Relaxed structures: LaSi2 on AlP(110)

The contact is strained to fit the semiconductor's face, in one or more orientations, and the learned potential PET-MAD chose the terminations. DFT then relaxed each cell, with the semiconductor's middle held.

A periodic cell with two interfaces (Al63La37P68Si60), relaxed in r2SCAN:
228
Lattice="-7.7385 5.4719 0 -3.8692 -10.9438 0 -0.1241 -3.7666 46.2423" pbc="T T T"
Al -5.804 -8.208 0
P -7.738 -6.84 0
P -3.869 -6.84 0
Al -9.673 -2.736 0
Al -5.804 -2.736 0
Al -1.935 -2.736 0
P -7.738 -1.368 0
P -3.869 -1.368 0
Al -5.804 2.736 0
P -7.738 4.104 0
Al -3.869 -10.944 1.935
P -5.804 -9.576 1.935
Al -7.738 -5.472 1.935
Al -3.869 -5.472 1.935
P -9.673 -4.104 1.935
P -5.804 -4.104 1.935
P -1.935 -4.104 1.935
Al -7.738 0 1.935
Al -3.869 0 1.935
P -5.804 1.368 1.935
Al -5.804 -8.208 3.869
P -7.738 -6.84 3.869
P -3.869 -6.84 3.869
Al -9.673 -2.736 3.869
Al -5.804 -2.736 3.869
Al -1.935 -2.736 3.869
P -7.738 -1.368 3.869
P -3.869 -1.368 3.869
Al -5.804 2.736 3.869
P -7.738 4.104 3.869
Al -3.85 -10.962 5.832
P -5.791 -9.59 5.821
Al -7.741 -5.468 5.786
Al -3.873 -5.482 5.816
P -9.676 -4.097 5.818
P -5.797 -4.108 5.784
P -1.949 -4.087 5.82
Al -7.757 0.014 5.79
Al -3.864 -0.004 5.828
P -5.805 1.357 5.795
P -7.738 -6.861 7.691
Al -5.779 -2.694 7.676
P -7.747 -1.392 7.681
Al -5.795 2.705 7.738
Al -5.818 -8.252 7.779
P -3.9 -6.842 7.773
Al -9.698 -2.738 7.776
Al -1.923 -2.715 7.772
P -3.852 -1.328 7.801
P -7.714 4.1 7.789
Al -7.798 -5.343 9.503
P -5.806 -4.08 9.571
Al -7.808 -0.029 9.588
Al -3.803 -5.392 9.665
P -1.898 -4.034 9.701
P -5.822 1.303 9.675
Al -3.756 -10.981 9.773
P -5.788 -9.693 9.8
P -9.688 -4 9.754
Al -3.91 -0.166 9.911
Al -5.669 -7.775 11.124
P -7.676 -6.742 11.347
Al -5.964 -2.583 11.347
Al -5.729 2.94 11.367
P -7.841 -1.154 11.645
P -3.812 -6.58 11.699
P -11.357 -6.516 11.933
P -3.854 -1.632 11.865
La -1.002 -3.681 12.442
La -9.846 -3.223 12.631
P -7.046 -4.038 13.207
P -5.285 1.484 13.257
La -2.445 0.282 13.733
La -4.393 -4.929 14.126
La -6.193 -1.153 14.125
La -8.216 -6.642 14.151
Si -5.325 -7.69 15.146
Si -9.153 -0.189 15.124
Si -11.11 -5.606 15.179
Si -3.282 -2.203 15.2
Si -7.207 -3.888 15.416
Si -5.304 1.625 15.456
Si -6.206 -5.827 16.447
Si -2.313 -3.927 16.449
Si -8.293 -2.025 16.413
Si -4.215 -0.31 16.382
Si -4.314 -9.377 16.456
Si -10.283 -7.474 16.453
La -3.357 -6.661 17.598
La -9.179 -4.796 17.623
La -5.234 -3.011 17.645
La -1.421 -1.177 17.611
La -7.22 0.66 17.641
La -7.201 -8.495 17.663
Si -4.326 -9.387 18.831
Si -10.116 -7.551 18.814
Si -6.258 -5.732 18.82
Si -2.375 -3.928 18.829
Si -8.159 -2.085 18.787
Si -4.321 -0.266 18.791
Si -6.256 -10.323 20
Si -8.191 -6.633 19.994
Si -4.315 -4.848 19.988
Si -10.119 -2.979 19.971
Si -6.236 -1.17 19.988
Si -8.185 2.486 19.983
La -5.282 -7.564 21.207
La -11.092 -5.728 21.203
La -7.211 -3.898 21.196
La -3.347 -2.091 21.201
La -9.147 -0.265 21.204
La -5.28 1.561 21.2
Si -8.181 -6.64 22.345
Si -10.12 -2.989 22.342
Si -8.181 2.471 22.348
Si -6.251 -10.301 22.358
Si -4.312 -4.824 22.351
Si -6.252 -1.167 22.351
Si -7.215 -8.468 23.568
Si -3.344 -6.644 23.593
Si -9.155 -4.812 23.574
Si -5.282 -2.997 23.583
Si -1.414 -1.18 23.581
Si -7.207 0.648 23.598
La -4.311 -9.376 24.716
La -10.118 -7.563 24.714
La -6.242 -5.726 24.713
La -2.371 -3.913 24.74
La -8.187 -2.072 24.721
La -4.317 -0.266 24.717
Si -7.218 -8.476 25.936
Si -9.141 -4.795 25.934
Si -1.425 -1.185 25.948
Si -3.332 -6.618 25.96
Si -5.283 -2.999 25.961
Si -7.235 0.637 25.979
Si -3.34 -11.215 27.07
Si -9.156 -9.388 27.098
Si -5.287 -7.545 27.077
Si -7.219 -3.896 27.118
Si -3.347 -2.094 27.117
Si -1.407 -5.722 27.168
La -6.239 -10.313 28.27
La -2.397 -8.438 28.297
La -8.172 -6.63 28.256
La -4.331 -4.81 28.334
La -0.447 -3.018 28.323
La -6.244 -1.197 28.337
Si -3.368 -11.146 29.414
Si -9.03 -9.436 29.452
Si -5.353 -7.528 29.464
Si -7.262 -3.87 29.543
Si -3.291 -2.159 29.53
Si -1.421 -5.76 29.589
Si -10.07 -7.553 30.496
Si -4.337 -9.327 30.625
Si -6.358 -5.736 30.749
Si -4.224 -0.327 30.699
Si -2.32 -3.923 30.926
Si -8.265 -2.1 30.924
La -5.115 -12.065 31.77
La -9.257 -4.91 31.783
La -7.051 0.629 31.801
La -3.617 -6.582 31.856
La -5.287 -3.043 31.922
La -7.209 -8.566 31.954
P -10.025 -7.702 32.724
Al -2.021 -3.719 33.619
La -8.66 -2.039 34.138
P -4.001 -4.847 34.305
P -7.686 -10.496 34.441
P -3.981 -10.535 34.429
Al -5.879 -6.497 34.362
P -7.816 -4.981 34.547
Al -5.778 -0.863 34.513
P -7.82 0.611 34.631
Al -5.888 -12.024 34.824
Al -9.788 -6.35 34.769
Al -4.024 -9.262 36.475
Al -7.755 -9.227 36.465
P -5.876 -7.776 36.461
Al -4.059 -3.759 36.45
P -5.996 -2.32 36.48
P -9.722 -7.86 36.57
Al -7.833 1.779 36.639
P -2.081 -7.951 36.657
Al -7.872 -3.836 36.682
P -2.093 -2.421 36.715
P -4.002 -5.111 38.429
P -7.858 -10.564 38.455
P -4.006 -10.61 38.462
Al -9.792 -6.492 38.511
Al -5.884 -6.542 38.478
Al -2.067 -6.5 38.489
Al -5.92 -1.009 38.471
P -7.859 0.34 38.508
Al -5.947 -11.945 38.588
P -7.819 -5.185 38.57
Al -3.979 -9.251 40.419
Al -7.86 -9.235 40.426
P -9.8 -7.869 40.437
P -5.91 -7.882 40.432
P -2.06 -7.856 40.439
Al -4.003 -3.779 40.413
P -5.918 -2.381 40.416
Al -7.861 1.705 40.445
Al -7.856 -3.745 40.452
P -2.067 -2.414 40.47
Al -5.928 -11.974 42.373
P -7.862 -10.606 42.373
P -3.993 -10.606 42.373
Al -9.797 -6.503 42.373
Al -5.928 -6.503 42.373
Al -2.059 -6.503 42.373
P -7.862 -5.135 42.373
P -3.993 -5.135 42.373
Al -5.928 -1.031 42.373
P -7.862 0.337 42.373
Al -7.862 -9.238 44.308
Al -3.993 -9.238 44.308
P -9.797 -7.87 44.308
P -5.928 -7.87 44.308
P -2.059 -7.87 44.308
Al -7.862 -3.767 44.308
Al -3.993 -3.767 44.308
P -5.928 -2.399 44.308
P -2.059 -2.399 44.308
Al -7.862 1.705 44.308
